Relaxed surfaces of V3Mn11Nb4 (P4/mmm)

Miller indices refer to the conventional cell with roughly a = 2.9 Å, c = 27.4 Å. A slab's termination, or an adsorbate's site, needn't be the most stable one. Unless it was free, the lattice is the bulk crystal's, which may come from another functional.

A (001) slab (11 Mn, 4 Nb and 3 V atoms, net moment 2.9 μB), relaxed in PBEsol with the first 11 atoms held:
18
Lattice="2.8928 0 0 0 2.8928 0 0 0 39.752" pbc="T T F"
Mn 1.446 1.446 11.766
Nb 0 0 13.365
Mn 1.446 1.446 15.084
Mn 0 0 16.41
V 1.446 1.446 17.784
Mn 0 0 19.154
Mn 1.446 1.446 20.494
Nb 0 0 22.156
Mn 1.446 1.446 23.723
Nb 0 0 25.289
Mn 1.446 1.446 26.952
Nb 0 0 7.433
Mn 1.446 1.446 8.978
V 0 0 10.384
Mn 0 0 28.263
V 1.446 1.446 29.675
Mn 0 0 31.023
Mn 1.446 1.446 32.432

A (100) slab (44 Mn, 16 Nb and 12 V atoms, net moment 6.9 μB), relaxed in PBEsol with the first 36 atoms held:
72
Lattice="2.8928 0 0 0 26.6907 0 0 0 24.905" pbc="T T F"
V 0 0 10.283
Nb 0 2.988 10.283
Mn 0 6.032 10.283
Mn 0 8.776 10.283
Nb 0 11.779 10.283
Nb 0 14.912 10.283
Mn 0 17.915 10.283
Mn 0 20.659 10.283
Nb 0 23.703 10.283
Mn 1.446 1.388 11.729
Mn 1.446 4.706 11.729
V 1.446 7.406 11.729
Mn 1.446 10.116 11.729
Mn 1.446 13.345 11.729
Mn 1.446 16.574 11.729
V 1.446 19.284 11.729
Mn 1.446 21.984 11.729
Mn 1.446 25.302 11.729
V 0 0 13.176
Nb 0 2.988 13.176
Mn 0 6.032 13.176
Mn 0 8.776 13.176
Nb 0 11.779 13.176
Nb 0 14.912 13.176
Mn 0 17.915 13.176
Mn 0 20.659 13.176
Nb 0 23.703 13.176
Mn 1.446 1.388 14.622
Mn 1.446 4.706 14.622
V 1.446 7.406 14.622
Mn 1.446 10.116 14.622
Mn 1.446 13.345 14.622
Mn 1.446 16.574 14.622
V 1.446 19.284 14.622
Mn 1.446 21.984 14.622
Mn 1.446 25.302 14.622
Nb 0 3.033 7.35
Nb 0 11.856 7.288
Nb 0 14.835 7.288
Nb 0 23.657 7.35
V 0 0 7.543
Mn 0 5.944 7.507
Mn 0 8.897 7.462
Mn 0 17.794 7.462
Mn 0 20.747 7.507
Mn 1.446 13.345 8.732
Mn 1.446 1.409 8.78
Mn 1.446 4.551 8.829
Mn 1.446 10.304 8.805
Mn 1.446 16.387 8.805
Mn 1.446 22.139 8.829
Mn 1.446 25.282 8.78
V 1.446 7.434 8.87
V 1.446 19.256 8.87
V 0 0 16.049
Nb 0 2.995 16.127
Mn 0 6.06 16.122
Mn 0 8.778 16.078
Mn 0 17.913 16.078
Mn 0 20.63 16.122
Nb 0 23.696 16.127
Nb 0 11.814 16.161
Nb 0 14.877 16.161
V 1.446 7.417 17.317
V 1.446 19.273 17.317
Mn 1.446 1.389 17.615
Mn 1.446 4.632 17.58
Mn 1.446 10.163 17.615
Mn 1.446 16.528 17.615
Mn 1.446 22.059 17.58
Mn 1.446 25.301 17.615
Mn 1.446 13.345 17.846

A (101) slab (44 Mn, 16 Nb and 12 V atoms, net moment 3.9 μB), relaxed in PBEsol with the first 26 atoms held:
72
Lattice="2.8928 0 0 0 26.847 0 0 0 26.2692" pbc="T T F"
Mn 1.446 4.211 11.265
Mn 0 17.499 11.251
Mn 0 20.227 11.546
V 1.446 6.896 11.556
Mn 1.446 9.59 11.848
Nb 0 23.253 11.874
Mn 1.446 12.8 12.196
V 0 26.224 12.196
Nb 0 2.347 12.518
Mn 1.446 16.01 12.544
Mn 0 5.373 12.846
V 1.446 18.705 12.836
Mn 0 8.102 13.142
Mn 1.446 21.389 13.127
Nb 0 11.087 13.466
Mn 1.446 24.687 13.485
Mn 1.446 0.601 13.784
Nb 0 14.202 13.803
Mn 1.446 3.9 14.141
Mn 0 17.187 14.127
V 1.446 6.584 14.432
Mn 0 19.915 14.422
Mn 1.446 9.278 14.724
Nb 0 22.942 14.75
Mn 1.446 12.488 15.072
V 0 25.912 15.072
Mn 0 8.97 7.522
Nb 0 11.836 7.577
Mn 1.446 25.349 7.763
Mn 1.446 1.231 7.932
Nb 0 14.781 7.899
Mn 1.446 4.498 8.365
Mn 0 17.695 8.409
V 1.446 7.296 8.743
Mn 0 20.569 8.815
Nb 0 23.485 8.88
Mn 1.446 10.158 8.982
Mn 1.446 13.158 9.189
V 0 26.491 9.355
Nb 0 2.663 9.589
Mn 1.446 16.141 9.564
Mn 0 5.727 9.951
V 1.446 18.97 9.983
Mn 0 8.466 10.231
Mn 1.446 21.829 10.293
Nb 0 11.444 10.561
Mn 1.446 24.916 10.567
Mn 1.446 0.891 10.904
Nb 0 14.54 10.886
Mn 1.446 15.573 15.348
Nb 0 2.021 15.378
V 1.446 18.379 15.633
Mn 0 5.023 15.694
Mn 0 7.786 15.954
Mn 1.446 21.106 15.977
Nb 0 10.768 16.446
Mn 1.446 24.412 16.412
Mn 1.446 0.347 16.727
Nb 0 13.848 16.785
Mn 0 16.843 16.908
Mn 1.446 3.361 16.98
V 1.446 6.284 17.23
Mn 0 19.56 17.248
Mn 1.446 8.917 17.715
Nb 0 22.656 17.703
V 0 25.678 17.789
Nb 0 1.837 18.342
Mn 1.446 12.115 18.268
V 1.446 17.909 18.335
Mn 0 4.639 18.395
Mn 1.446 15.317 18.422
Mn 1.446 20.715 18.779

A (103) slab (44 Mn, 16 Nb and 12 V atoms, net moment 6.9 μB), relaxed in PBEsol with the first 30 atoms held:
72
Lattice="2.8928 0 0 0 28.0662 0 0 0 27.5368" pbc="T T F"
Mn 1.446 9.173 11.894
Mn 1.446 28.045 11.946
Mn 0 4.842 12.006
Nb 0 14.181 12.001
V 1.446 18.787 11.978
Nb 0 23.436 11.968
Mn 1.446 21.354 12.812
Mn 0 7.451 12.855
Mn 1.446 12.244 12.892
Mn 0 17.037 12.929
V 0 26.277 12.892
Mn 1.446 3.134 12.972
Nb 0 1.052 13.816
V 1.446 5.702 13.807
Nb 0 10.307 13.783
Mn 0 19.646 13.778
Mn 1.446 24.509 13.838
Mn 1.446 15.315 13.891
Mn 1.446 8.279 14.645
V 1.446 17.892 14.729
Nb 0 22.541 14.719
Mn 1.446 27.15 14.697
Mn 0 3.947 14.757
Nb 0 13.286 14.752
Mn 0 6.557 15.606
Mn 1.446 11.35 15.643
Mn 1.446 20.46 15.564
V 0 25.383 15.643
Mn 1.446 2.239 15.723
Mn 0 16.142 15.681
Mn 0 18.671 7.582
V 0 28.027 7.631
Nb 0 2.964 8.292
Mn 0 21.525 8.421
Mn 1.446 26.461 8.469
Mn 1.446 17.071 8.635
Nb 0 24.423 9.022
Nb 0 15.016 9.098
Mn 1.446 0.999 9.183
Mn 0 5.601 9.309
V 1.446 19.722 9.291
Mn 1.446 22.434 10.135
Mn 1.446 3.867 10.15
Mn 0 8.364 10.173
Mn 1.446 13.308 10.221
V 0 27.167 10.21
Mn 0 17.915 10.287
Nb 0 11.299 10.854
Mn 0 20.589 11.044
Mn 1.446 25.345 11.036
Nb 0 1.955 11.078
V 1.446 6.545 11.073
Mn 1.446 16.13 11.085
V 1.446 4.839 16.483
Nb 0 9.353 16.532
Mn 0 18.729 16.463
Mn 1.446 23.526 16.524
Nb 0 0.104 16.661
Mn 1.446 14.296 16.701
V 1.446 16.778 17.286
Mn 1.446 7.458 17.43
Mn 0 3.078 17.539
Mn 1.446 26.09 17.546
Nb 0 21.821 17.551
Nb 0 12.219 17.689
Mn 1.446 19.684 18.023
Mn 0 5.686 18.251
Mn 1.446 10.228 18.305
Mn 1.446 1.301 18.502
V 1.446 3.997 19.095
Nb 0 8.536 19.406
Mn 1.446 6.444 20.05
